Relaxed crystal structures

DyCu6O8Cl (Fm-3m), relaxed in r2SCAN:
{"group": "Fm-3m", "cell": {"a": 9.175}, "sites": [["Dy", "4a", 0, 0, 0], ["Cu", "24d", 0, 0.25, 0.25], ["Cl", "4b", 0.5, 0.5, 0.5], ["O", "32f", 0.1446, 0.1446, 0.1446]]}
